Relaxed surfaces of RuNb4 (R-3m)

Miller indices refer to the conventional cell with roughly a = 4.6 Å, c = 14.0 Å. A slab's termination, or an adsorbate's site, needn't be the most stable one. Unless it was free, the lattice is the bulk crystal's, which may come from another functional.

A (11-20) slab (24 Nb and 6 Ru atoms), relaxed in r2SCAN:
30
Lattice="5.3553 0 0 1.4249 6.9063 0 0 0 26.2497" pbc="T T F"
Nb 2.35 1.365 7.421
Nb 4.833 2.735 7.436
Nb 1.947 4.171 7.436
Nb 4.43 5.542 7.421
Ru 0 0 7.632
Nb 3.896 0.707 9.681
Nb 1.01 2.109 9.686
Ru 3.39 3.453 9.657
Nb 5.77 4.797 9.686
Nb 2.884 6.199 9.681
Ru 0 0 11.975
Nb 2.383 1.359 11.98
Nb 4.831 2.745 11.987
Nb 1.95 4.161 11.987
Nb 4.397 5.547 11.98
Nb 3.915 0.708 14.263
Nb 1.007 2.094 14.269
Ru 3.39 3.453 14.275
Nb 5.773 4.812 14.269
Nb 2.865 6.199 14.263
Ru 0 0 16.593
Nb 2.38 1.344 16.564
Nb 4.85 2.746 16.568
Nb 1.93 4.16 16.568
Nb 4.4 5.562 16.564
Ru 3.39 3.453 18.617
Nb 3.912 0.718 18.814
Nb 1.04 2.088 18.829
Nb 5.74 4.818 18.829
Nb 2.868 6.188 18.814

A (01-15) slab (24 Nb and 6 Ru atoms), relaxed in r2SCAN:
30
Lattice="4.5879 0 0 2.2939 8.0941 0 0 0 26.2945" pbc="T T F"
Nb 4.588 1.552 7.392
Nb 2.294 3.228 7.523
Nb 2.294 6.371 7.472
Nb 4.588 8.091 7.487
Ru 4.588 4.813 7.642
Ru 2.294 1.572 9.69
Nb 4.588 3.161 9.671
Nb 4.588 6.41 9.682
Nb 2.294 8.071 9.705
Nb 2.294 4.837 9.77
Nb 4.588 1.601 12.038
Nb 2.294 3.159 11.964
Nb 4.588 4.824 12.042
Ru 2.294 6.436 12.013
Nb 4.588 8.019 11.99
Nb 2.294 1.603 14.305
Ru 4.588 3.186 14.282
Nb 2.294 4.798 14.253
Nb 4.588 6.463 14.331
Nb 2.294 8.021 14.257
Nb 4.588 4.785 16.525
Nb 4.588 1.551 16.59
Nb 2.294 3.212 16.612
Nb 2.294 6.461 16.623
Ru 4.588 8.05 16.604
Ru 2.294 4.809 18.652
Nb 2.294 1.531 18.807
Nb 4.588 3.251 18.822
Nb 4.588 6.394 18.772
Nb 2.294 8.07 18.903

A (0001) slab (12 Nb and 3 Ru atoms), relaxed in r2SCAN with the first 5 atoms held:
15
Lattice="4.5879 0 0 -2.2939 3.9732 0 0 0 27.7252" pbc="T T F"
Nb 0 2.649 12.044
Nb 0 0 12.864
Nb 2.294 1.324 13.882
Ru 0 2.649 14.781
Nb 0 0 15.681
Nb 0 0 7.611
Nb 2.294 1.324 8.278
Nb 0 2.649 9.108
Ru 0 0 10.121
Nb 2.294 1.324 10.964
Nb 2.294 1.324 16.724
Nb 0 2.649 17.552
Nb 0 0 18.639
Ru 2.294 1.324 19.308
Nb 0 2.649 20.119

A (01-12) slab (20 Nb and 5 Ru atoms), relaxed in r2SCAN:
25
Lattice="4.5879 0 0 0 5.3553 0 0 0 31.3002" pbc="T T F"
Nb 0 4.448 7.642
Nb 2.294 2.694 8.129
Ru 0 1.398 8.863
Nb 2.294 5.265 9.318
Nb 0 3.818 10.113
Nb 2.294 2.415 10.822
Nb 0 0.883 11.507
Ru 2.294 4.822 12.191
Nb 0 3.379 12.884
Nb 2.294 1.835 13.545
Nb 0 0.471 14.296
Nb 2.294 4.289 14.938
Ru 0 2.85 15.65
Nb 2.294 1.41 16.362
Nb 0 5.228 17.004
Nb 2.294 3.865 17.755
Nb 0 2.321 18.416
Ru 2.294 0.878 19.109
Nb 0 4.816 19.793
Nb 2.294 3.285 20.478
Nb 0 1.881 21.187
Nb 2.294 0.435 21.982
Ru 0 4.301 22.437
Nb 2.294 3.005 23.172
Nb 0 1.251 23.658

A (01-18) slab (28 Nb and 7 Ru atoms), relaxed in r2SCAN with the first 13 atoms held:
35
Lattice="4.5879 0 0 0 11.5724 0 0 0 25.5667" pbc="T T F"
Nb 2.294 10.354 10.804
Nb 0 0.404 11.203
Ru 2.294 1.978 11.494
Nb 0 3.552 11.785
Nb 2.294 5.174 12.184
Nb 0 6.717 12.402
Nb 2.294 8.339 12.801
Ru 0 9.913 13.092
Nb 2.294 11.487 13.383
Nb 0 1.537 13.782
Nb 2.294 3.079 14
Nb 0 4.701 14.399
Ru 2.294 6.275 14.69
Nb 0 4.628 7.609
Nb 2.294 6.154 7.714
Nb 0 7.688 8.061
Ru 2.294 9.237 8.503
Nb 0 10.758 8.621
Nb 2.294 0.848 8.992
Nb 0 2.376 9.235
Nb 2.294 3.989 9.512
Ru 0 5.607 9.909
Nb 2.294 7.161 10.177
Nb 0 8.806 10.592
Nb 0 7.834 15.002
Nb 2.294 9.463 15.38
Nb 0 11.031 15.594
Nb 2.294 1.097 16.069
Ru 0 2.622 16.199
Nb 2.294 4.152 16.537
Nb 0 5.79 16.95
Nb 2.294 7.302 17.166
Nb 0 9.021 17.523
Ru 2.294 10.549 17.648
Nb 0 0.513 17.948

A (12-35) slab (32 Nb and 8 Ru atoms), relaxed in r2SCAN:
40
Lattice="5.3553 0 0 1.9652 11.9782 0 0 0 24.091" pbc="T T F"
Nb 4.321 11.555 7.509
Nb 3.805 1.881 7.586
Nb 1.324 6.811 7.574
Nb 3.025 9.063 7.588
Ru 5.23 4.391 7.756
Nb 0.938 1.601 8.72
Nb 2.292 4.002 8.656
Nb 3.874 6.387 8.727
Nb 6.775 11.152 8.706
Ru 5.358 8.776 8.805
Ru 3.366 1.22 10.031
Nb 4.786 3.593 10.042
Nb 1 6.007 10.081
Nb 2.422 8.422 10.058
Nb 3.905 10.839 10.052
Nb 1.95 3.191 11.343
Nb 0.408 0.825 11.358
Ru 3.382 5.578 11.354
Nb 4.836 8.005 11.384
Nb 6.366 10.41 11.415
Nb 2.865 0.412 12.748
Nb 4.407 2.778 12.733
Nb 5.769 5.171 12.676
Nb 1.944 7.577 12.707
Ru 3.398 10.003 12.737
Nb 0.029 0.01 14.049
Nb 2.875 4.743 14.039
Nb 4.358 7.159 14.033
Nb 5.78 9.574 14.01
Ru 1.449 2.383 14.06
Ru 1.422 6.805 15.286
Nb 3.877 2.002 15.371
Nb 5.36 4.43 15.385
Nb 2.906 9.194 15.364
Nb 4.488 11.58 15.435
Ru 6.905 11.191 16.335
Nb 1.01 1.722 16.505
Nb 3.755 6.518 16.503
Nb 5.456 8.77 16.517
Nb 2.459 4.026 16.582

A (10-10) slab (32 Nb and 8 Ru atoms), relaxed in r2SCAN:
40
Lattice="4.5879 0 0 0 13.9631 0 0 0 24.0508" pbc="T T F"
Nb 0 2.84 7.498
Nb 0 8.582 7.55
Nb 0 11.344 7.494
Nb 0 5.529 7.603
Ru 0 0.055 7.76
Nb 2.294 1.98 8.711
Nb 2.294 7.438 8.655
Nb 2.294 10.25 8.687
Nb 2.294 13.057 8.69
Ru 2.294 4.661 8.775
Nb 0 6.551 9.989
Ru 0 9.318 10.006
Nb 0 0.933 10.062
Nb 0 3.729 10.051
Nb 0 12.023 10.053
Nb 2.294 5.577 11.346
Nb 2.294 8.411 11.324
Nb 2.294 2.739 11.358
Nb 2.294 11.212 11.39
Ru 2.294 13.948 11.35
Nb 0 1.916 12.693
Ru 0 4.669 12.7
Nb 0 7.405 12.661
Nb 0 10.207 12.726
Nb 0 13.04 12.705
Nb 2.294 0.925 13.999
Nb 2.294 3.722 13.989
Nb 2.294 6.594 13.998
Ru 2.294 9.299 14.045
Nb 2.294 12.067 14.062
Nb 0 2.674 15.34
Ru 0 13.956 15.275
Nb 0 5.56 15.361
Nb 0 8.367 15.364
Nb 0 11.18 15.395
Ru 2.294 4.6 16.291
Nb 2.294 13.088 16.448
Nb 2.294 10.036 16.501
Nb 2.294 1.814 16.553
Nb 2.294 7.274 16.557

A (02-21) slab (24 Nb and 6 Ru atoms), relaxed in r2SCAN:
30
Lattice="4.5879 0 0 -2.2939 9.4024 0 0 0 26.1785" pbc="T T F"
Nb -0.001 8.507 7.65
Nb 2.293 1.77 7.897
Ru 2.294 4.369 8.504
Nb 2.294 7.183 8.561
Nb -0.001 0.536 8.946
Nb -0.001 3.318 9.316
Nb 0 6.148 9.658
Ru 0 8.858 10.163
Nb 2.293 2.127 10.542
Nb 2.293 4.943 10.927
Nb 2.294 7.743 11.278
Nb 0 1.128 11.744
Ru 0 3.871 12.071
Nb 0 6.56 12.471
Nb 0 9.353 12.914
Nb 2.294 2.792 13.264
Nb 2.294 5.585 13.707
Ru 2.294 8.274 14.107
Nb 0 1.614 14.435
Nb 0 4.402 14.9
Nb 0 7.202 15.251
Nb 2.295 0.616 15.636
Ru 2.294 3.286 16.016
Nb 2.294 5.997 16.521
Nb 2.295 8.827 16.863
Nb 0.001 2.207 17.232
Nb 0 4.961 17.617
Ru 0 7.776 17.675
Nb 2.295 0.972 18.282
Nb 2.295 3.638 18.529

A (1 0 -1 10) slab (32 Nb and 8 Ru atoms), relaxed in r2SCAN:
40
Lattice="4.5879 0 0 0 14.0381 0 0 0 24.1061" pbc="T T F"
Nb 0 3.53 7.496
Nb 0 6.318 7.637
Nb 0 9.358 7.552
Nb 0 0.934 7.667
Ru 0 12.094 7.732
Nb 2.294 4.555 8.748
Nb 2.294 7.433 8.682
Nb 2.294 13.08 8.695
Ru 2.294 1.822 8.82
Nb 2.294 10.253 8.793
Ru 0 5.582 10.049
Nb 0 8.372 10.042
Nb 0 11.227 10.045
Nb 0 2.821 10.063
Nb 0 14.032 10.12
Nb 2.294 6.532 11.32
Nb 2.294 0.932 11.358
Nb 2.294 3.706 11.439
Ru 2.294 9.337 11.365
Nb 2.294 12.15 11.438
Nb 0 4.672 12.668
Nb 0 7.446 12.748
Nb 0 10.266 12.668
Ru 0 13.079 12.741
Nb 0 1.846 12.786
Nb 2.294 5.557 14.043
Nb 2.294 8.384 13.986
Nb 2.294 0.006 14.064
Ru 2.294 2.796 14.057
Nb 2.294 11.189 14.061
Ru 0 6.556 15.286
Nb 0 12.163 15.313
Nb 0 0.945 15.424
Nb 0 3.823 15.358
Nb 0 9.336 15.411
Nb 2.294 7.444 16.439
Ru 2.294 10.322 16.374
Nb 2.294 2.06 16.469
Nb 2.294 4.848 16.611
Nb 2.294 13.058 16.555

A (10-17) slab (24 Nb and 6 Ru atoms), relaxed in r2SCAN:
30
Lattice="4.5879 0 0 -2.2939 10.3736 0 0 0 25.0202" pbc="T T F"
Nb 0 1.018 7.585
Nb 0 3.984 7.822
Ru 0.001 6.809 8.33
Nb 0 9.555 8.455
Nb 2.294 1.961 8.712
Nb 2.295 4.761 9.152
Nb 2.294 7.622 9.4
Ru 2.294 10.339 9.836
Nb 0 2.765 10.181
Nb 0 5.613 10.507
Nb 0 8.354 10.968
Nb 2.294 0.765 11.216
Ru 2.294 3.563 11.611
Nb 2.293 6.325 12.013
Nb 2.294 9.142 12.311
Nb 0 1.511 12.71
Nb 0 4.328 13.007
Ru 0 7.09 13.41
Nb 0 9.888 13.804
Nb 2.294 2.299 14.052
Nb 2.294 5.04 14.514
Nb 2.294 7.888 14.84
Ru 0 0.313 15.184
Nb 0 3.031 15.62
Nb -0.001 5.891 15.868
Nb 0 8.691 16.308
Nb 2.294 1.098 16.565
Ru 2.293 3.843 16.69
Nb 2.293 6.669 17.198
Nb 2.293 9.635 17.435
